Relaxed structures: Pm-3m NiAl(110) on P63/mmc Hf(0001)

9 cells of NiAl(110) on 12 of Hf(0001), with [001] along [5-4-10]; the film is strained by +3.6% and −2.3% in the plane and +0.6% along its normal. The learned potential PET-MAD placed the film on the substrate, for up to three pairs of terminations. DFT then relaxed up to 6 Å on each side of the interface, with the rest of the substrate held and the rest of the film rigid, and the same atoms of each slab alone.

The interface (54 Al, 60 Hf and 54 Ni atoms), relaxed in r2SCAN+rVV10:
168
Lattice="-1.5914 8.269 0 -12.7309 0 0 0 0 35.84" pbc="T T F"
Hf -11.143 0.919 6.629
Hf -7.96 0.919 6.629
Hf -4.778 0.919 6.629
Hf -1.595 0.919 6.629
Hf -12.734 3.675 6.629
Hf -9.552 3.675 6.629
Hf -6.369 3.675 6.629
Hf -3.186 3.675 6.629
Hf -11.143 6.431 6.629
Hf -7.96 6.431 6.629
Hf -4.778 6.431 6.629
Hf -1.595 6.431 6.629
Hf -12.731 1.836 9.05
Hf -9.549 1.836 9.05
Hf -6.366 1.836 9.05
Hf -3.183 1.836 9.05
Hf -11.14 4.593 9.05
Hf -7.957 4.593 9.05
Hf -4.775 4.593 9.05
Hf -1.592 4.593 9.05
Hf -12.732 7.349 9.05
Hf -9.549 7.349 9.05
Hf -6.366 7.349 9.05
Hf -3.183 7.349 9.05
Hf -11.139 0.919 11.613
Hf -7.957 0.919 11.613
Hf -4.774 0.919 11.613
Hf -1.591 0.919 11.613
Hf -12.731 3.675 11.613
Hf -9.548 3.675 11.613
Hf -6.365 3.675 11.613
Hf -3.183 3.675 11.613
Hf -11.139 6.431 11.613
Hf -7.957 6.431 11.613
Hf -4.774 6.431 11.613
Hf -1.591 6.431 11.613
Hf -12.739 1.803 14.123
Hf -3.174 1.828 14.144
Hf -9.591 1.889 14.123
Hf -6.379 1.854 14.112
Hf -7.949 4.591 14.147
Hf -1.591 4.583 14.104
Hf -6.348 7.344 14.133
Hf -4.775 4.596 14.165
Hf -11.14 4.651 14.171
Hf -12.699 7.343 14.172
Hf -9.576 7.345 14.188
Hf -3.186 7.338 14.158
Hf -7.994 1.03 16.532
Hf -12.732 3.606 16.526
Hf -11.123 0.91 16.615
Hf -4.859 0.93 16.559
Hf -1.59 0.924 16.648
Hf -6.394 3.647 16.646
Hf -9.547 3.719 16.608
Hf -3.124 3.651 16.566
Hf -4.782 6.447 16.605
Hf -1.617 6.352 16.596
Hf -7.922 6.45 16.601
Hf -11.154 6.412 16.795
Ni -2.65 5.471 18.833
Ni -9.915 0.939 18.923
Ni -5.96 1.754 18.879
Ni -1.95 2.898 18.85
Ni -10.768 3.658 18.921
Ni -6.612 4.852 18.904
Ni -6.927 7.45 18.853
Ni -2.925 8.091 18.925
Al -12.455 1.876 18.985
Al -8.224 2.753 18.978
Al -8.966 5.427 19.037
Al -13.327 7.472 19.035
Al -3.551 0.959 19.053
Al -4.4 3.7 19.062
Al -12.966 4.767 19.052
Al -9.29 8.159 19.07
Ni -11.132 6.477 19.294
Al -4.775 6.467 19.314
Al -5.731 0.481 21.005
Ni -8.027 1.396 21.039
Al -1.659 1.404 20.981
Al -10.341 2.321 20.988
Ni -3.978 2.319 21.047
Ni -12.662 3.246 21.029
Al -6.295 3.241 20.979
Ni -8.575 4.136 21.044
Al -2.221 4.165 20.99
Ni -12.103 0.504 21.053
Al -10.883 5.012 21.1
Ni -13.152 6.041 21.095
Al -6.836 6.014 21.057
Ni -9.123 6.873 21.098
Al -2.709 6.899 21.059
Al -11.395 7.898 21.12
Ni -4.52 5.03 21.155
Ni -5.026 7.888 21.16
Ni -6.033 1.858 23.042
Ni -1.924 2.787 23.038
Al -7.78 0.027 23.086
Ni -1.431 0.037 23.064
Ni -10.08 0.974 23.084
Al -3.721 0.968 23.107
Al -12.383 1.865 23.072
Al -8.305 2.78 23.072
Ni -10.612 3.672 23.079
Al -4.234 3.676 23.105
Al -12.906 4.617 23.081
Ni -6.521 4.608 23.06
Al -8.835 5.516 23.094
Ni -2.464 5.526 23.055
Ni -11.137 6.452 23.092
Al -4.773 6.457 23.108
Al -13.441 7.391 23.096
Ni -7.084 7.383 23.057
Ni -12.111 0.484 25.111
Al -5.745 0.485 25.1
Ni -8.044 1.403 25.111
Al -1.678 1.404 25.1
Al -10.342 2.322 25.1
Ni -3.977 2.321 25.111
Ni -12.642 3.24 25.111
Al -6.275 3.241 25.1
Ni -8.575 4.159 25.111
Al -2.209 4.16 25.1
Al -10.873 5.079 25.1
Ni -4.508 5.078 25.111
Ni -13.172 5.996 25.111
Al -6.806 5.997 25.1
Ni -9.105 6.915 25.111
Al -2.739 6.916 25.1
Al -11.403 7.835 25.1
Ni -5.038 7.834 25.111
Al -7.775 0.026 27.142
Ni -1.409 0.025 27.089
Ni -10.073 0.944 27.089
Al -3.708 0.945 27.142
Al -12.372 1.864 27.142
Ni -6.006 1.863 27.089
Al -8.305 2.782 27.142
Ni -1.939 2.782 27.089
Ni -10.603 3.7 27.089
Al -4.238 3.701 27.142
Al -12.902 4.62 27.142
Ni -6.537 4.619 27.089
Al -8.836 5.539 27.142
Ni -2.47 5.538 27.089
Ni -11.134 6.457 27.089
Al -4.769 6.457 27.142
Al -13.433 7.376 27.142
Ni -7.067 7.376 27.089
Ni -12.105 0.486 29.08
Ni -8.038 1.404 29.08
Ni -3.971 2.323 29.08
Ni -12.636 3.242 29.08
Ni -8.569 4.161 29.08
Ni -4.502 5.08 29.08
Ni -13.166 5.998 29.08
Ni -9.099 6.917 29.08
Ni -5.032 7.836 29.08
Al -5.741 0.486 29.198
Al -1.674 1.405 29.198
Al -10.338 2.323 29.198
Al -6.271 3.242 29.198
Al -2.204 4.161 29.198
Al -10.869 5.08 29.198
Al -6.802 5.998 29.198
Al -2.735 6.917 29.198
Al -11.399 7.836 29.198

The strained slab of Pm-3m NiAl(110) alone (54 Al and 54 Ni atoms), relaxed in r2SCAN+rVV10:
108
Lattice="-1.5914 8.269 0 -12.7309 0 0 0 0 24" pbc="T T F"
Al -7.779 0.02 6.872
Al -3.712 0.939 6.872
Al -12.377 1.857 6.872
Al -8.31 2.776 6.872
Al -4.243 3.695 6.872
Al -12.907 4.614 6.872
Al -8.84 5.532 6.872
Al -4.773 6.451 6.872
Al -13.437 7.37 6.872
Ni -1.414 0.02 7.03
Ni -10.078 0.939 7.03
Ni -6.011 1.857 7.03
Ni -1.944 2.776 7.03
Ni -10.608 3.695 7.03
Ni -6.541 4.614 7.03
Ni -2.474 5.532 7.03
Ni -11.139 6.451 7.03
Ni -7.072 7.37 7.03
Ni -12.111 0.479 8.977
Al -5.745 0.479 8.962
Ni -8.044 1.398 8.977
Al -1.679 1.398 8.962
Al -10.343 2.317 8.962
Ni -3.977 2.317 8.977
Ni -12.641 3.235 8.977
Al -6.276 3.235 8.962
Ni -8.575 4.154 8.977
Al -2.209 4.154 8.962
Al -10.873 5.073 8.962
Ni -4.508 5.073 8.977
Ni -13.172 5.992 8.977
Al -6.806 5.992 8.962
Ni -9.105 6.91 8.977
Al -2.74 6.911 8.962
Al -11.404 7.829 8.962
Ni -5.038 7.829 8.977
Al -7.779 0.019 10.992
Ni -1.413 0.02 10.973
Ni -10.078 0.938 10.973
Al -3.712 0.938 10.992
Al -12.376 1.857 10.992
Ni -6.011 1.857 10.973
Al -8.309 2.776 10.992
Ni -1.944 2.776 10.973
Ni -10.608 3.695 10.973
Al -4.242 3.695 10.992
Al -12.906 4.613 10.992
Ni -6.541 4.613 10.973
Al -8.84 5.532 10.992
Ni -2.474 5.532 10.973
Ni -11.138 6.451 10.973
Al -4.773 6.451 10.992
Al -13.437 7.37 10.992
Ni -7.071 7.37 10.973
Ni -12.112 0.478 13.019
Al -5.746 0.479 13.008
Ni -8.045 1.397 13.019
Al -1.679 1.398 13.008
Al -10.343 2.317 13.008
Ni -3.978 2.316 13.019
Ni -12.642 3.234 13.019
Al -6.276 3.235 13.008
Ni -8.575 4.153 13.019
Al -2.209 4.154 13.008
Al -10.873 5.073 13.008
Ni -4.509 5.072 13.019
Ni -13.173 5.991 13.019
Al -6.807 5.992 13.008
Ni -9.106 6.91 13.019
Al -2.74 6.91 13.008
Al -11.404 7.829 13.008
Ni -5.039 7.828 13.019
Ni -1.409 0.02 14.997
Ni -10.074 0.939 14.997
Ni -6.007 1.857 14.997
Ni -1.94 2.776 14.997
Ni -10.604 3.695 14.997
Ni -6.537 4.614 14.997
Ni -2.47 5.532 14.997
Ni -11.134 6.451 14.997
Ni -7.068 7.37 14.997
Al -7.775 0.02 15.05
Al -3.709 0.939 15.05
Al -12.373 1.858 15.05
Al -8.306 2.777 15.05
Al -4.239 3.696 15.05
Al -12.903 4.614 15.05
Al -8.836 5.533 15.05
Al -4.769 6.452 15.05
Al -13.434 7.371 15.05
Ni -12.106 0.48 16.988
Ni -8.039 1.399 16.988
Ni -3.972 2.317 16.988
Ni -12.636 3.236 16.988
Ni -8.569 4.155 16.988
Ni -4.503 5.074 16.988
Ni -13.167 5.993 16.988
Ni -9.1 6.911 16.988
Ni -5.033 7.83 16.988
Al -5.742 0.48 17.106
Al -1.675 1.399 17.106
Al -10.339 2.318 17.106
Al -6.272 3.236 17.106
Al -2.205 4.155 17.106
Al -10.869 5.074 17.106
Al -6.802 5.993 17.106
Al -2.736 6.912 17.106
Al -11.4 7.83 17.106
